Relaxed surfaces of La2O3 (P21/m)

Miller indices refer to the conventional cell with roughly a = 14.9 Å, b = 3.9 Å, c = 18.4 Å, beta = 114.2°. A slab's termination, or an adsorbate's site, needn't be the most stable one. Unless it was free, the lattice is the bulk crystal's, which may come from another functional.

A (001) slab (20 La and 30 O atoms), relaxed in r2SCAN:
50
Lattice="3.8561 0 0 0 15.0393 0 0 0 30.8053" pbc="T T F"
O 2.892 4.057 7.982
La 0.964 2.805 8.393
O 2.892 1.339 9.189
O 0.964 7.025 9.379
La 2.892 5.787 9.549
O 2.892 13.178 10.036
La 0.964 14.368 9.984
O 0.964 4.001 10.402
O 2.892 9.969 10.787
La 0.964 8.756 10.957
La 2.892 2.352 11.529
O 0.964 1.02 11.612
O 2.892 7.053 11.848
La 2.892 11.917 12.087
O 0.964 13.267 12.151
La 0.964 5.53 12.871
O 2.892 4.168 12.996
O 0.964 10.251 13.221
O 2.892 1.344 13.771
La 0.964 14.99 13.785
La 2.892 8.712 14.193
O 0.964 7.338 14.335
O 2.892 13.398 14.597
O 0.964 4.56 15.094
La 2.892 3.19 15.286
La 0.964 11.849 15.519
O 2.892 10.479 15.711
O 0.964 1.641 16.208
O 2.892 7.702 16.47
La 0.964 6.328 16.613
La 2.892 0.049 17.02
O 0.964 13.695 17.034
O 2.892 4.788 17.585
O 0.964 10.871 17.809
La 2.892 9.51 17.934
O 2.892 1.772 18.654
La 0.964 3.122 18.718
O 0.964 7.986 18.957
O 2.892 14.02 19.193
La 0.964 12.687 19.277
La 2.892 6.283 19.848
O 0.964 5.07 20.019
O 2.892 11.039 20.403
La 2.892 0.671 20.822
O 0.964 1.861 20.769
La 0.964 9.253 21.257
O 2.892 8.015 21.427
O 0.964 13.7 21.616
La 2.892 12.234 22.412
O 0.964 10.983 22.823

A (31-3) slab (80 La and 120 O atoms), relaxed in r2SCAN with the first 84 atoms held:
200
Lattice="18.9738 0 0 6.3828 17.7539 0 0 0 26.6909" pbc="T T F"
O 16.057 11.673 11.043
O 12.647 10.118 11.291
La 17.762 5.956 11.521
O 14.94 6.835 11.54
La 3.102 0.197 11.569
La 6.78 1.599 11.578
La 10.478 2.97 11.612
La 14.154 4.412 11.608
La 17.442 13.465 11.635
La 24.755 16.4 11.582
La 10.283 10.751 11.748
La 13.887 12.104 11.713
La 21.107 14.683 11.687
O 11.653 5.6 11.796
O 0.675 1.196 11.87
O 4.386 2.71 11.873
O 8.08 4.119 11.894
O 14.925 14.48 11.86
O 18.619 15.889 11.88
O 22.33 17.403 11.884
La 9.119 6.495 12.041
La 12.723 7.849 12.005
O 11.353 12.999 11.958
La 1.898 3.916 12.066
La 5.563 5.134 12.118
La 8.852 14.187 12.145
La 12.528 15.629 12.141
La 13.521 0.648 12.185
La 17.224 2.2 12.172
O 8.066 11.764 12.213
La 5.244 12.643 12.233
La 16.225 17 12.175
O 10.359 8.481 12.462
O 6.948 6.926 12.711
O 11.256 0.999 12.802
O 14.953 2.439 12.816
O 18.62 4.043 12.758
O 3.423 5.512 12.827
O 6.607 14.46 12.801
O 10.28 15.931 12.787
O 13.962 17.338 12.797
O 22.114 12.934 12.996
O 17.515 6.511 13.695
O 3.016 0.691 13.889
O 6.693 2.106 13.894
O 10.374 3.513 13.904
O 14.047 4.985 13.889
O 17.232 13.933 13.864
O 21.009 15.401 13.933
O 24.676 17.005 13.875
O 13.706 12.518 13.98
O 10.296 10.963 14.229
La 0.751 1.042 14.506
La 4.429 2.444 14.515
La 8.127 3.815 14.55
La 11.803 5.258 14.545
La 15.411 6.802 14.458
O 12.589 7.68 14.478
La 22.404 17.245 14.519
La 11.536 12.949 14.65
La 15.091 14.31 14.573
La 18.756 15.528 14.625
O 9.302 6.445 14.733
La 7.932 11.596 14.686
O 13.597 0.494 14.821
O 17.298 2.042 14.807
O 2.035 3.556 14.811
O 5.729 4.964 14.831
O 12.574 15.326 14.797
O 16.268 16.734 14.818
La 10.372 8.694 14.942
O 9.001 13.844 14.895
La 18.521 4.761 15.003
La 6.767 7.341 14.978
La 7.492 0.091 15.113
La 11.17 1.493 15.122
La 14.873 3.045 15.109
La 3.212 5.979 15.056
La 6.501 15.032 15.083
La 10.177 16.475 15.079
O 5.715 12.609 15.151
La 21.867 13.488 15.17
O 8.008 9.327 15.4
O 4.597 7.771 15.648
O 3.314 4.364 7.817
O 6.937 13.659 8.005
O 10.473 15.241 8.005
O 11.421 0.368 8.109
O 15.075 1.786 8.122
O 18.779 3.184 8.062
O 21.941 12.583 8.139
O 14.107 16.707 8.06
O 18.334 11.075 8.302
La 20.252 4.885 8.523
O 14.839 9.353 8.565
La 11.805 16.993 8.634
La 9.156 0.675 8.67
La 12.866 2.082 8.672
La 16.576 3.555 8.694
La 19.808 12.721 8.651
La 23.583 13.843 8.724
La 8.202 15.62 8.67
La 16.282 11.279 8.811
La 12.654 9.978 8.945
O 3 0.25 9.037
O 16.978 5.964 9.002
O 6.906 2.044 9.05
La 4.293 2.982 9.124
O 10.323 3.43 9.098
O 13.76 4.897 9.086
O 17.119 13.845 9.088
O 24.823 16.726 9.085
La 15.033 7.039 9.16
La 7.696 11.951 9.193
O 13.545 12.246 9.187
La 11.253 13.374 9.193
La 14.908 14.82 9.218
O 20.891 15.398 9.165
La 0.573 1.321 9.267
La 7.925 4.211 9.323
La 11.484 5.585 9.305
O 10.435 11.065 9.346
La 18.598 16.189 9.304
La 22.208 17.588 9.285
O 12.529 7.686 9.564
O 9.253 6.099 9.786
O 13.586 0.225 9.912
O 17.306 1.592 9.908
O 2.064 3.066 9.887
O 5.794 4.664 9.899
O 9.008 13.656 9.883
O 12.619 15.096 9.882
O 16.272 16.526 9.898
O 5.687 12.115 10.036
O 19.875 5.553 10.668
O 9.056 1.248 10.949
O 12.698 2.672 10.935
O 19.584 13.125 10.878
O 8.082 16.111 10.945
O 11.772 17.593 10.895
O 16.385 4.068 10.988
O 23.393 14.51 10.965
O 5.216 0.443 15.742
O 12.572 3.333 15.746
O 16.235 4.934 15.726
O 23.243 15.377 15.702
O 8.882 1.852 15.796
O 20.044 6.32 15.813
O 7.957 16.773 15.756
O 19.754 13.891 16.023
O 14.967 7.329 16.655
O 15.94 0.098 16.782
O 0.686 1.465 16.779
O 4.382 2.918 16.792
O 8.036 4.348 16.809
O 11.647 5.788 16.808
O 14.861 14.781 16.792
O 18.59 16.378 16.804
O 11.402 13.345 16.905
O 8.126 11.758 17.127
O 10.22 8.379 17.345
La 13.699 0.37 17.424
La 17.42 1.856 17.406
La 2.056 3.255 17.387
La 9.171 13.859 17.386
La 12.73 15.233 17.368
O 18.737 4.046 17.526
La 5.747 4.624 17.473
La 9.402 6.071 17.498
O 7.11 7.198 17.504
La 12.958 7.494 17.498
La 5.622 12.405 17.531
O 14.805 2.718 17.606
O 3.535 5.599 17.603
O 6.895 14.547 17.605
O 10.331 16.015 17.593
La 16.362 16.462 17.567
O 13.749 17.4 17.641
O 11.272 1.44 17.654
La 8.001 9.467 17.746
O 22.65 13.48 17.689
La 4.372 8.166 17.88
La 5.116 1.015 18.02
La 12.453 3.825 18.021
La 16.045 5.601 17.967
La 19.82 6.724 18.04
La 23.053 15.889 17.997
La 7.789 17.363 18.019
La 8.849 2.452 18.057
O 5.815 10.092 18.126
La 19.376 14.56 18.168
O 21.295 8.37 18.389
O 2.851 1.323 18.582
O 6.548 2.737 18.631
O 17.687 6.862 18.552
O 20.85 16.26 18.629
O 24.554 17.659 18.569
O 10.181 4.203 18.686
O 13.717 5.786 18.686
O 17.34 15.08 18.874

A (100) slab (20 La and 30 O atoms), relaxed in r2SCAN with the first 24 atoms held:
50
Lattice="3.8561 0 0 0 18.4367 0 0 0 29.4875" pbc="T T F"
La 0.964 13.92 12.302
La 0.964 1.498 12.386
O 0.964 16.366 12.39
O 0.964 3.931 12.516
La 0.964 7.593 12.822
La 2.892 10.844 13.214
O 2.892 14.506 13.52
O 2.892 2.07 13.645
La 2.892 4.516 13.733
La 2.892 16.939 13.65
O 2.892 8.607 14.026
O 0.964 12.124 14.11
O 0.964 18.351 14.775
O 0.964 6.158 14.868
La 2.892 13.688 15.714
La 2.892 1.324 15.903
O 2.892 16.116 15.889
O 2.892 3.812 15.969
La 2.892 7.541 16.154
O 0.964 14.195 16.772
O 0.964 1.999 17.112
La 0.964 4.428 17.178
O 0.964 8.229 17.229
La 0.964 16.567 17.173
O 0.964 12.107 8.611
O 2.892 17.725 8.786
La 2.892 1.618 9.142
La 2.892 13.292 9.119
O 2.892 4.093 9.306
O 2.892 8.955 9.372
La 0.964 9.977 9.672
O 0.964 14.77 9.894
La 0.964 17.038 10.041
O 0.964 2.186 10.096
La 0.964 4.781 10.331
O 2.892 0.263 11.325
O 2.892 12.512 11.281
O 2.892 6.221 11.894
O 0.964 9.818 12.086
O 2.892 5.759 18.036
O 2.892 18.017 18.192
La 0.964 1.525 19.444
O 0.964 3.74 19.564
La 0.964 8.768 19.551
O 0.964 16.252 19.62
O 2.892 9.708 19.918
La 2.892 5.378 20.253
La 2.892 17.077 20.329
O 0.964 6.569 20.63
O 2.892 0.891 20.683

A (31-2) slab (80 La and 120 O atoms), relaxed in r2SCAN with the first 79 atoms held:
200
Lattice="18.9738 0 0 8.7338 17.1619 0 0 0 28.6329" pbc="T T F"
La 11.836 17.157 12.004
O 16.398 3.985 12.072
O 19.866 5.522 12.141
La 14.879 14.772 12.171
O 24.681 16.563 12.221
La 6.78 1.375 12.254
La 18.576 16.117 12.439
O 0.675 0.929 12.472
La 10.478 2.72 12.522
O 24.465 11.97 12.552
O 8.958 13.507 12.621
La 13.521 0.335 12.689
O 4.386 2.42 12.735
La 14.154 4.142 12.765
La 17.224 1.865 12.941
La 17.762 5.678 12.943
O 12.631 14.959 12.859
O 8.08 3.804 12.996
La 1.898 3.574 13.131
O 14.94 6.54 13.112
O 16.313 16.344 13.11
O 11.653 5.28 13.153
O 11.256 0.575 13.357
La 5.563 4.766 13.391
O 12.647 9.817 13.429
La 9.119 6.12 13.548
O 16.057 11.392 13.45
O 14.953 1.991 13.617
O 19.583 12.805 13.578
La 12.723 7.459 13.744
O 18.62 3.581 13.834
O 23.36 14.241 13.897
La 10.283 10.363 13.988
O 27.027 15.831 14.115
O 3.423 5.017 14.154
La 13.887 11.702 14.184
O 6.948 6.43 14.281
O 10.359 8.005 14.303
La 17.442 13.056 14.341
O 3.016 0.085 14.375
O 6.693 1.478 14.622
O 8.066 11.282 14.619
O 11.353 12.542 14.579
La 21.107 14.248 14.601
O 14.925 14.018 14.736
La 24.218 12.144 14.789
La 24.755 15.957 14.79
O 10.374 2.863 14.873
La 0.751 0.326 15.043
La 8.852 13.68 14.967
O 18.619 15.402 14.997
O 14.047 4.315 15.11
O 17.515 5.852 15.179
La 12.528 15.102 15.21
La 4.429 1.705 15.292
O 22.33 16.893 15.26
O 17.298 1.259 15.511
La 16.225 16.447 15.478
La 8.127 3.05 15.56
O 22.114 12.3 15.591
La 11.17 0.665 15.727
O 25.581 13.837 15.66
O 2.035 2.75 15.773
La 11.803 4.472 15.803
O 10.28 15.289 15.897
La 14.873 2.195 15.98
O 5.729 4.134 16.035
La 15.411 6.008 15.981
O 13.962 16.674 16.149
La 18.521 3.904 16.17
O 9.302 5.61 16.192
O 12.589 6.87 16.151
O 8.905 0.905 16.395
La 3.212 5.096 16.429
O 10.296 10.147 16.468
O 13.706 11.722 16.489
La 6.767 6.45 16.586
O 17.232 13.136 16.616
O 12.602 2.321 16.655
O 9.183 13.671 7.863
O 12.777 15.045 8.01
O 16.503 16.551 8.548
La 25.979 13.978 8.69
O 11.35 0.648 8.763
O 12.162 10.899 8.765
La 9.897 11.68 8.8
La 10.512 15.421 8.761
O 15.082 2.255 8.853
La 13.305 12.956 8.852
La 14.161 16.635 8.939
O 18.836 3.616 9.071
O 3.285 4.844 9.068
La 9.152 1.155 9.189
La 17.188 14.339 9.206
O 23.811 15.158 9.156
O 27.003 16.132 9.285
La 12.867 2.294 9.446
O 7.737 11.77 9.444
O 2.992 0.52 9.487
La 21.272 15.64 9.56
La 15.917 0.135 9.675
La 16.591 3.87 9.734
O 11.265 13.359 9.654
O 14.957 14.384 9.742
O 6.936 2.334 9.839
O 17.815 12.147 9.787
La 19.626 1.613 9.943
La 20.231 5.245 9.877
La 4.303 3.237 10.063
O 10.201 3.516 10.052
O 19.047 15.084 10.154
O 13.679 0.308 10.33
O 13.815 5.041 10.343
O 21.574 13.308 10.258
O 17.055 6.159 10.398
La 7.907 4.43 10.468
O 17.412 1.713 10.596
O 14.911 9.484 10.624
La 11.529 5.636 10.704
O 2.06 3.177 10.84
La 15.051 7.121 10.811
La 12.581 9.98 10.907
O 25.789 13.908 10.93
O 5.762 4.74 11.107
O 10.406 15.526 11.088
O 9.308 6.117 11.244
La 16.065 11.378 11.182
La 19.65 12.874 11.232
O 14.14 16.891 11.207
O 12.546 7.624 11.268
O 13.704 12.212 11.406
O 9.101 1.009 11.466
O 10.294 11.039 11.487
La 23.5 13.962 11.574
O 12.66 2.591 11.745
La 7.599 11.817 11.753
La 8.15 15.68 11.814
O 17.12 13.837 11.888
La 11.18 13.366 12
O 21.154 15.365 12.061
La 10.414 7.764 16.796
O 20.97 14.671 16.844
O 16.234 3.953 16.899
La 7.976 10.673 16.975
O 24.634 16.233 17.094
O 20.04 5.335 17.192
La 11.562 12.007 17.224
O 0.698 0.482 17.333
O 4.601 6.789 17.29
O 8.057 8.299 17.352
La 15.12 13.535 17.414
O 4.422 1.827 17.583
O 24.752 11.457 17.627
O 9.052 12.768 17.698
La 18.715 14.676 17.651
O 12.39 14.209 17.758
O 16.428 15.803 17.769
La 22.413 16.322 17.792
O 8.052 3.155 17.854
La 21.697 12.674 17.864
La 17.414 0.709 18.028
O 11.67 4.583 18.107
O 11.279 0.1 18.166
O 14.938 6.138 18.221
La 25.415 14.134 18.156
La 2.119 2.045 18.272
La 10.159 15.574 18.335
O 14.812 1.508 18.403
O 18.758 2.899 18.556
La 5.775 3.332 18.582
La 13.958 16.799 18.565
La 8.841 1.008 18.724
O 19.735 13.052 18.695
O 23.145 14.275 18.661
O 26.832 15.841 18.819
O 3.559 4.321 18.859
La 9.421 4.695 18.853
La 12.478 2.451 18.99
O 7.124 5.821 19.023
La 12.945 6.156 19.128
O 10.267 7.012 19.098
O 11.695 17.149 19.114
La 16.036 4.224 19.231
O 6.586 1.29 19.414
La 19.757 5.338 19.459
O 8.045 10.302 19.454
O 11.543 11.791 19.542
O 14.521 14.392 19.474
La 4.346 6.719 19.566
O 10.213 2.671 19.665
La 8.033 7.975 19.674
La 5.807 10.883 19.815
O 13.709 4.28 19.999
O 17.633 5.441 19.998
O 21.276 6.889 20.084
La 9.189 12.403 20.053
O 5.834 8.562 20.161
O 6.917 12.782 20.172
La 12.59 13.655 20.246
O 10.45 14.284 20.358

A (101) slab (40 La and 60 O atoms), relaxed in r2SCAN with the first 46 atoms held:
100
Lattice="3.8561 0 0 0 27.8611 0 0 0 33.1338" pbc="T T F"
O 2.892 18.413 12.03
La 0.964 20.232 12.192
O 2.892 4.923 12.468
La 0.964 6.48 12.604
O 0.964 14.172 12.728
O 0.964 0.576 12.92
O 2.892 21.411 12.912
O 2.892 7.96 13.141
O 2.892 24.084 14.018
O 0.964 17.137 14.114
O 0.964 3.154 14.168
La 2.892 18.202 14.728
La 0.964 25.273 14.729
La 2.892 4.27 14.931
O 0.964 20.1 15.042
O 2.892 27.058 15.002
O 0.964 6.259 15.093
La 2.892 21.947 15.175
La 0.964 0.982 15.271
La 2.892 8.1 15.516
O 0.964 23.084 15.915
O 2.892 2.107 16.076
O 0.964 9.232 16.104
O 2.892 18.629 17.03
O 0.964 25.754 17.058
O 2.892 4.777 17.219
La 0.964 19.762 17.617
La 2.892 26.879 17.863
La 0.964 5.914 17.959
O 2.892 21.603 18.041
O 0.964 0.803 18.132
O 2.892 7.761 18.092
La 0.964 23.591 18.203
La 2.892 2.588 18.405
La 0.964 9.659 18.406
O 2.892 10.724 19.02
O 2.892 24.707 18.965
O 0.964 3.777 19.115
O 0.964 19.901 19.993
O 0.964 6.45 20.222
O 2.892 27.285 20.214
O 2.892 13.689 20.406
La 2.892 21.381 20.53
O 0.964 22.938 20.666
La 2.892 7.629 20.942
O 0.964 9.448 21.103
O 2.892 6.935 8.015
O 0.964 13.844 7.956
O 2.892 20.631 8.093
La 0.964 7.887 8.418
La 2.892 14.937 8.679
La 0.964 21.756 8.706
O 2.892 9.96 8.94
La 0.964 11.724 9.003
O 0.964 16.92 9.109
O 2.892 23.831 9.134
La 2.892 18.551 9.311
La 0.964 25.518 9.353
O 2.892 26.734 9.743
O 2.892 12.841 9.784
O 0.964 19.751 9.957
O 0.964 8.041 10.799
O 2.892 15.377 10.998
O 0.964 22.359 10.987
O 2.892 1.822 11.199
La 2.892 9.51 11.298
O 0.964 11.129 11.398
La 2.892 23.506 11.693
O 0.964 25.438 11.716
La 0.964 2.805 11.86
La 0.964 16.4 11.88
La 2.892 27.448 11.976
La 2.892 13.188 12.075
La 0.964 14.673 21.058
La 0.964 0.413 21.158
La 2.892 11.461 21.253
La 2.892 25.056 21.274
O 2.892 2.423 21.418
La 0.964 4.355 21.441
O 2.892 16.732 21.736
La 0.964 18.351 21.836
O 0.964 26.039 21.934
O 2.892 5.502 22.146
O 0.964 12.484 22.135
O 2.892 19.82 22.335
O 2.892 8.11 23.176
O 0.964 15.02 23.349
O 0.964 1.127 23.391
La 2.892 2.343 23.781
La 0.964 9.311 23.823
O 0.964 4.03 24
O 2.892 10.941 24.025
La 2.892 16.137 24.13
O 0.964 17.901 24.193
La 2.892 6.105 24.427
La 0.964 12.924 24.455
La 2.892 19.974 24.716
O 0.964 7.23 25.041
O 0.964 20.927 25.119
O 2.892 14.018 25.178

A (31-1) slab (80 La and 120 O atoms), relaxed in r2SCAN with the first 80 atoms held:
200
Lattice="18.8356 0 0 7.9468 17.2294 0 0 0 28.929" pbc="T T F"
La 17.567 1.248 12.053
La 8.368 4.404 12.131
O 15.276 5.213 12.191
O 19.608 7.063 12.158
La 21.856 12.734 12.314
O 5.063 8.6 12.363
O 15.186 1.436 12.532
O 9.67 10.076 12.532
La 8.024 0.594 12.562
La 25.289 14.502 12.573
O 19.343 3.098 12.681
O 18.161 16.897 12.671
La 21.466 8.843 12.816
O 4.718 4.705 12.857
O 9.436 6.302 12.908
O 18.136 13.153 12.972
O 22.854 14.749 13.023
La 6.106 10.612 13.064
O 9.411 2.557 13.209
O 8.228 16.356 13.199
O 4.439 0.789 13.348
La 11.601 1.631 13.318
La 2.283 4.952 13.307
O 17.902 9.378 13.348
O 22.509 10.854 13.517
La 5.716 6.72 13.566
O 7.964 12.391 13.723
O 12.296 14.241 13.689
La 19.203 15.05 13.749
La 2.058 0.977 13.827
O 17.551 5.381 13.918
O 3.338 6.96 14.007
La 5.408 2.814 14.058
O 13.249 3.312 14.103
La 18.9 11.275 14.144
O 7.612 8.485 14.226
La 9.974 14.204 14.318
O 20.952 17.035 14.287
O 17.401 1.412 14.415
La 15.174 5.532 14.423
O 3.013 3.038 14.514
La 13.187 16.147 14.506
O 7.409 4.645 14.642
La 18.387 7.475 14.611
O 20.749 13.194 14.703
O 7.166 1.137 14.826
La 9.462 10.404 14.785
La 15.007 1.636 14.871
O 25.023 14.72 14.922
O 10.81 16.299 15.011
La 18.356 3.473 15.102
La 9.158 6.629 15.18
O 16.065 7.438 15.24
O 20.397 9.288 15.206
O 5.853 10.825 15.412
La 22.646 14.959 15.362
La 8.813 2.819 15.611
O 15.975 3.661 15.581
O 10.46 12.301 15.58
La 26.079 16.727 15.622
O 11.003 1.893 15.72
O 20.133 5.323 15.73
O 5.508 6.93 15.906
La 22.255 11.067 15.865
O 10.225 8.527 15.957
O 18.925 15.377 16.021
La 6.896 12.837 16.113
O 23.643 16.974 16.072
O 1.071 1.352 16.248
O 10.201 4.782 16.258
O 5.229 3.014 16.397
La 12.39 3.856 16.367
La 21.908 7.177 16.356
O 18.691 11.603 16.397
La 6.505 8.945 16.615
O 23.298 13.079 16.566
O 13.085 16.466 16.738
La 12.046 0.046 16.798
O 8.754 14.616 16.771
La 2.848 3.202 16.876
O 15.988 0.78 7.804
O 20.124 16.522 8.244
La 13.779 1.043 8.386
O 23.682 14.127 8.442
O 6.366 4.276 8.626
La 17.042 2.74 8.7
La 21.463 14.653 8.675
La 7.905 5.826 8.874
O 6.156 0.313 9.031
O 14.642 3.013 9.073
O 23.306 10.437 9.134
La 20.918 10.597 9.125
La 24.79 16.196 9.052
La 7.366 2.252 9.271
O 18.853 4.245 9.35
O 4.054 6.739 9.532
O 7.818 7.978 9.509
O 18.641 10.919 9.544
La 5.889 12.289 9.559
O 22.526 16.445 9.575
O 18.37 0.976 9.679
La 15.328 15.785 9.684
La 20.318 6.49 9.811
O 17.443 14.769 9.825
O 8.919 4.119 9.884
O 21.035 12.74 9.854
O 3.818 2.549 9.951
La 5.462 8.491 9.965
O 17.97 7.104 10.051
O 8.697 0.393 10.174
La 1.518 2.717 10.336
O 20.707 8.769 10.311
O 7.473 14.078 10.256
O 11.458 15.717 10.292
La 18.82 16.697 10.257
La 4.759 4.662 10.41
O 11.261 12.136 10.542
La 18.64 12.951 10.718
La 9.235 15.899 10.837
La 4.518 0.546 10.856
O 16.693 3.12 10.912
O 7.13 10.484 10.876
O 12.611 1.193 11.013
O 2.407 4.803 10.988
La 18.329 9.087 11.08
O 6.871 6.086 11.209
La 9.193 11.953 11.253
O 20.218 14.986 11.338
La 14.37 3.287 11.356
La 12.247 13.862 11.415
O 24.614 16.389 11.355
O 2.12 0.713 11.477
O 6.745 2.421 11.526
La 17.58 5.261 11.504
O 24.105 12.545 11.717
O 14.425 16.104 11.74
La 8.603 8.222 11.756
La 22.164 16.646 11.885
O 20.096 11.004 12.047
O 9.948 14.069 12.016
O 18.413 7.61 16.913
O 8.265 10.676 16.882
La 6.198 5.034 17.044
O 13.936 5.575 17.189
O 4.256 9.135 17.212
La 19.758 13.458 17.173
O 13.67 2.028 17.403
La 10.781 16.419 17.425
O 18.295 3.737 17.452
La 16.114 7.817 17.514
La 6.045 1.163 17.573
O 3.747 5.29 17.574
O 8.143 6.693 17.591
La 19.168 9.726 17.676
O 21.491 15.594 17.72
La 10.033 12.592 17.849
O 7.803 3.257 17.916
O 25.954 16.877 17.941
O 3.722 1.33 18.017
La 15.897 3.904 18.073
La 19.127 5.78 18.092
O 21.231 11.196 18.053
La 9.722 8.728 18.211
O 17.1 9.543 18.387
La 23.602 17.017 18.519
La 18.897 1.733 18.593
O 16.903 5.962 18.637
O 7.655 12.911 18.618
La 9.541 4.982 18.672
O 20.888 7.601 18.673
O 11.718 4.057 18.755
O 10.391 14.576 18.878
O 11.495 0.331 19.045
O 16.596 1.901 18.978
La 22.9 13.188 18.964
O 10.918 6.91 19.104
O 7.326 8.939 19.075
La 8.043 15.189 19.118
La 13.033 5.894 19.245
O 2.044 3.474 19.25
O 5.835 5.235 19.354
La 22.472 9.39 19.37
O 9.721 10.76 19.385
O 20.543 13.702 19.42
O 24.308 14.94 19.397
O 1.561 0.205 19.579
La 13.048 2.198 19.658
La 7.443 11.082 19.804
O 23.891 11.242 19.795
O 5.773 1.437 19.856
O 14.258 4.137 19.898
La 3.572 5.483 19.877
La 20.456 15.854 20.055
La 3.373 1.71 20.229
O 14.049 0.174 20.303
La 6.898 7.026 20.254
La 6.636 3.407 20.543
O 4.68 7.553 20.487
O 8.237 5.157 20.685
O 4.427 3.67 21.125

A (10-3) slab (40 La and 60 O atoms), relaxed in r2SCAN with the first 40 atoms held:
100
Lattice="3.8561 0 0 0 41.7742 0 0 0 26.767" pbc="T T F"
La 2.892 11.477 11.728
La 0.964 8.046 11.79
La 0.964 14.999 11.789
La 0.964 21.871 11.82
La 2.892 25.154 11.808
La 0.964 28.486 11.752
La 2.892 39.518 11.795
La 0.964 1.161 11.918
La 2.892 4.607 11.896
La 2.892 18.531 12.048
O 0.964 38.477 12.336
O 0.964 10.291 12.441
O 2.892 13.758 12.402
O 0.964 3.418 12.55
O 2.892 6.855 12.49
O 0.964 17.263 12.539
O 2.892 20.827 12.47
O 0.964 24.102 12.529
O 2.892 41.737 12.542
O 2.892 27.314 12.805
O 0.964 29.37 13.962
O 2.892 11.491 14.217
O 0.964 14.947 14.225
O 2.892 32.582 14.238
O 2.892 39.421 14.227
O 2.892 4.619 14.326
O 0.964 8.054 14.277
O 0.964 35.857 14.297
O 0.964 1.152 14.365
O 2.892 18.207 14.431
La 0.964 38.153 14.719
La 2.892 13.748 14.849
La 0.964 10.302 14.871
La 2.892 34.813 14.947
La 0.964 3.432 15.039
La 2.892 6.864 14.977
La 0.964 17.166 14.972
La 2.892 28.198 15.014
La 0.964 31.53 14.959
La 2.892 41.685 14.978
O 0.964 1.395 8.014
O 0.964 28.403 7.975
O 2.892 4.693 8.087
O 0.964 8.041 8.124
O 2.892 11.457 8.088
O 2.892 25.056 8.107
O 2.892 31.488 8.066
O 0.964 14.886 8.198
O 2.892 18.293 8.213
O 0.964 21.676 8.205
La 0.964 30.657 8.621
La 0.964 3.598 8.735
La 0.964 10.328 8.709
La 0.964 23.95 8.734
La 2.892 27.362 8.657
La 2.892 6.928 8.774
La 2.892 13.739 8.767
La 2.892 0.376 8.876
La 0.964 17.177 8.885
La 2.892 20.539 8.86
O 2.892 2.294 10.248
O 0.964 12.506 10.249
O 0.964 41.131 10.173
O 0.964 5.723 10.31
O 2.892 9.148 10.287
O 2.892 15.999 10.328
O 2.892 22.956 10.316
O 0.964 19.489 10.382
O 0.964 26.297 10.393
O 2.892 29.167 10.399
O 0.964 27.517 16.368
O 2.892 30.387 16.374
O 2.892 37.195 16.385
O 0.964 40.685 16.439
O 2.892 2.404 16.518
O 0.964 5.761 16.48
O 2.892 9.187 16.457
O 0.964 12.616 16.519
O 0.964 33.728 16.451
O 2.892 15.552 16.594
La 0.964 14.534 17.891
La 0.964 36.145 17.906
La 2.892 39.507 17.882
La 0.964 1.171 18
La 0.964 7.982 17.993
La 2.892 11.311 18.032
La 2.892 32.734 18.033
La 2.892 4.582 18.058
La 2.892 26.027 18.146
La 0.964 29.322 18.11
O 2.892 0.024 18.569
O 2.892 6.869 18.643
O 2.892 35.008 18.562
O 0.964 38.391 18.554
O 0.964 3.453 18.679
O 0.964 10.217 18.68
O 0.964 25.195 18.701
O 0.964 31.628 18.66
O 2.892 13.515 18.753
O 2.892 28.281 18.792
